Relaxed structures: Fm-3m Au(111) on P-3m1 CaMg2As2(10-11)

14 cells of Au(111) on 3 of CaMg2As2(10-11), with [2-1-1] along [1-10-1]; the film is strained by +3.7% and −1.7% in the plane and −1.4% along its normal. The learned potential PET-MAD placed the film on the substrate, for up to three pairs of terminations. DFT then relaxed up to 6 Å on each side of the interface, with the rest of the substrate held and the rest of the film rigid, and the same atoms of each slab alone.

The interface (As36Au70Ca18Mg36), relaxed in r2SCAN+rVV10:
160
Lattice="-6.5032 -8.031 0 6.5032 -8.031 0 0 0 43.2" pbc="T T F"
Mg -2.169 -12.252 6.8
Mg 2.166 -12.252 6.8
Mg -0.001 -4.221 6.8
As -0.001 -10.919 7.232
As -2.169 -2.888 7.232
As 2.167 -2.888 7.232
Ca -2.168 -8.727 7.599
Ca 2.167 -8.727 7.599
Ca -0.001 -0.696 7.599
As -4.337 -6.639 7.778
As -0.002 -6.639 7.778
As 4.334 -6.639 7.778
Mg -0.001 -13.411 8.595
Mg -2.169 -5.38 8.595
Mg 2.167 -5.38 8.595
Mg -4.336 -10.521 9.851
Mg -0.001 -10.521 9.851
Mg 4.335 -10.521 9.851
As -2.169 -9.185 10.577
As 2.166 -9.185 10.577
As -0.002 -1.154 10.577
Ca -4.336 -7.014 10.86
Ca 0 -7.014 10.86
Ca 4.335 -7.014 10.86
As -0.001 -12.902 11.174
As -2.168 -4.87 11.174
As 2.167 -4.87 11.174
Mg -2.168 -11.585 11.86
Mg 2.168 -11.585 11.86
Mg 0 -3.554 11.86
Mg -2.168 -8.733 13.183
Mg 2.168 -8.733 13.183
Mg 0 -0.702 13.183
As -4.335 -7.425 13.907
As 0 -7.425 13.907
As 4.335 -7.425 13.907
Ca 0 -13.297 14.181
Ca -2.168 -5.266 14.181
Ca 2.168 -5.266 14.181
As -2.168 -11.138 14.455
As 2.168 -11.138 14.455
As 0 -3.107 14.455
Mg -4.335 -9.83 15.179
Mg 0 -9.83 15.179
Mg 4.335 -9.83 15.179
Mg -4.335 -6.978 16.502
Mg 0 -6.978 16.502
Mg 4.335 -6.978 16.502
As 0 -13.7 17.226
As -2.168 -5.669 17.226
As 2.168 -5.669 17.226
Ca -2.168 -11.542 17.5
Ca 2.168 -11.542 17.5
Ca 0 -3.511 17.5
As -4.335 -9.383 17.774
As 0 -9.383 17.774
As 4.335 -9.383 17.774
Mg -2.168 -8.074 18.498
Mg 2.168 -8.074 18.498
Mg 0 -0.043 18.498
Mg 0 -13.254 19.821
Mg -2.168 -5.223 19.821
Mg 2.168 -5.223 19.821
As 2.164 -11.944 20.52
As 0.004 -3.911 20.524
As -2.173 -11.938 20.553
Ca -4.344 -9.777 20.809
Ca -0.004 -9.781 20.808
Ca 4.34 -9.785 20.802
As -0.005 -15.662 21.089
As -2.157 -7.637 21.1
As 2.164 -7.642 21.088
Mg -4.334 -6.338 21.762
Mg 0.013 -6.319 21.787
Mg 4.323 -6.335 21.786
Mg -2.171 -11.414 23.145
Mg 2.191 -11.411 23.09
Mg 0.003 -3.395 23.111
As 4.338 -10.134 23.844
As -4.359 -10.106 23.899
As 0.006 -10.137 23.898
Ca 2.179 -8.056 24.176
Ca -2.139 -8.02 24.218
Ca -0.009 -0.031 24.182
As -4.31 -5.891 24.343
As 4.355 -5.872 24.384
As 0.04 -5.846 24.386
Mg 0.066 -12.547 24.907
Mg -2.167 -4.493 24.951
Mg 2.229 -4.468 24.999
Au 1.473 -2.051 26.616
Au 0.017 -10.525 26.748
Au -4.702 -7.205 26.804
Au 0.412 -7.737 26.897
Au 3.21 -6.568 26.866
Au 2.276 -12.273 26.978
Au 2.758 -9.383 26.953
Au -2.694 -11.688 27.083
Au -2.324 -8.882 27.067
Au 5.62 -8.339 27.067
Au -1.985 -6.096 27.117
Au 0.664 -4.879 27.05
Au -1.478 -3.028 27.064
Au -0.537 -13.553 27.196
Au 0.575 -12.113 29.316
Au 1.032 -9.288 29.298
Au -4.106 -8.767 29.282
Au 3.822 -8.155 29.343
Au 1.523 -6.445 29.304
Au 1.93 -3.558 29.255
Au 0.152 -15.064 29.397
Au 3.325 -11.025 29.369
Au -1.71 -10.443 29.394
Au -1.267 -7.591 29.4
Au -3.667 -5.899 29.369
Au 4.227 -5.306 29.406
Au -0.867 -4.715 29.4
Au -0.317 -1.858 29.369
Au 1.188 -13.752 31.676
Au -1.134 -12.032 31.676
Au 1.653 -10.884 31.676
Au -3.457 -10.311 31.676
Au 4.44 -9.737 31.676
Au -0.669 -9.163 31.676
Au -5.779 -8.59 31.676
Au 2.118 -8.016 31.676
Au -2.992 -7.442 31.676
Au 4.905 -6.869 31.676
Au -0.205 -6.295 31.676
Au 2.582 -5.148 31.676
Au -2.527 -4.574 31.676
Au 0.26 -3.427 31.676
Au -0.51 -13.576 34.011
Au 2.277 -12.429 34.011
Au -2.833 -11.855 34.011
Au -0.046 -10.708 34.011
Au 2.741 -9.561 34.011
Au -2.368 -8.987 34.011
Au 5.529 -8.413 34.011
Au 0.419 -7.84 34.011
Au -4.691 -7.266 34.011
Au 3.206 -6.692 34.011
Au -1.904 -6.119 34.011
Au 0.883 -4.971 34.011
Au -1.439 -3.251 34.011
Au 1.348 -2.103 34.011
Au 0.114 -15.124 36.398
Au 0.579 -12.256 36.398
Au 3.366 -11.109 36.398
Au -1.744 -10.535 36.398
Au 1.043 -9.388 36.398
Au -4.066 -8.814 36.398
Au 3.83 -8.241 36.398
Au -1.279 -7.667 36.398
Au 1.508 -6.52 36.398
Au -3.602 -5.946 36.398
Au 4.295 -5.372 36.398
Au -0.815 -4.799 36.398
Au 1.972 -3.651 36.398
Au -0.35 -1.93 36.398

The strained slab of Fm-3m Au(111) alone (Au70), relaxed in r2SCAN+rVV10:
70
Lattice="-6.5032 -8.031 0 6.5032 -8.031 0 0 0 23.04" pbc="T T F"
Au -0.545 -13.468 6.852
Au 2.243 -12.322 6.852
Au -2.867 -11.747 6.852
Au -0.078 -10.599 6.852
Au 2.709 -9.454 6.851
Au -2.401 -8.879 6.852
Au 5.494 -8.307 6.851
Au 0.389 -7.73 6.851
Au -4.725 -7.158 6.852
Au 3.172 -6.585 6.851
Au -1.936 -6.012 6.852
Au 0.852 -4.861 6.851
Au -1.473 -3.145 6.85
Au 1.314 -1.994 6.851
Au 0.096 -15.046 9.206
Au 0.561 -12.178 9.206
Au 3.349 -11.031 9.206
Au -1.761 -10.457 9.206
Au 1.026 -9.31 9.206
Au -4.084 -8.736 9.206
Au 3.812 -8.162 9.206
Au -1.296 -7.589 9.206
Au 1.49 -6.441 9.206
Au -3.619 -5.868 9.206
Au 4.276 -5.294 9.206
Au -0.832 -4.721 9.206
Au 1.954 -3.572 9.206
Au -0.369 -1.852 9.206
Au 1.189 -13.75 11.522
Au -1.133 -12.03 11.522
Au 1.654 -10.882 11.522
Au -3.456 -10.309 11.522
Au 4.441 -9.735 11.522
Au -0.669 -9.161 11.522
Au -5.778 -8.588 11.522
Au 2.118 -8.014 11.522
Au -2.991 -7.44 11.522
Au 4.905 -6.867 11.522
Au -0.204 -6.293 11.522
Au 2.583 -5.146 11.522
Au -2.527 -4.572 11.522
Au 0.26 -3.425 11.522
Au -0.509 -13.574 13.857
Au 2.278 -12.427 13.857
Au -2.832 -11.853 13.857
Au -0.045 -10.706 13.857
Au 2.742 -9.558 13.857
Au -2.367 -8.985 13.857
Au 5.529 -8.411 13.857
Au 0.42 -7.838 13.857
Au -4.69 -7.264 13.857
Au 3.207 -6.69 13.857
Au -1.903 -6.117 13.857
Au 0.884 -4.969 13.857
Au -1.438 -3.248 13.857
Au 1.349 -2.101 13.857
Au 0.115 -15.122 16.244
Au 0.58 -12.254 16.244
Au 3.367 -11.107 16.244
Au -1.743 -10.533 16.244
Au 1.044 -9.386 16.244
Au -4.066 -8.812 16.244
Au 3.831 -8.238 16.244
Au -1.278 -7.665 16.244
Au 1.509 -6.518 16.244
Au -3.601 -5.944 16.244
Au 4.296 -5.37 16.244
Au -0.814 -4.796 16.244
Au 1.973 -3.649 16.244
Au -0.349 -1.928 16.244
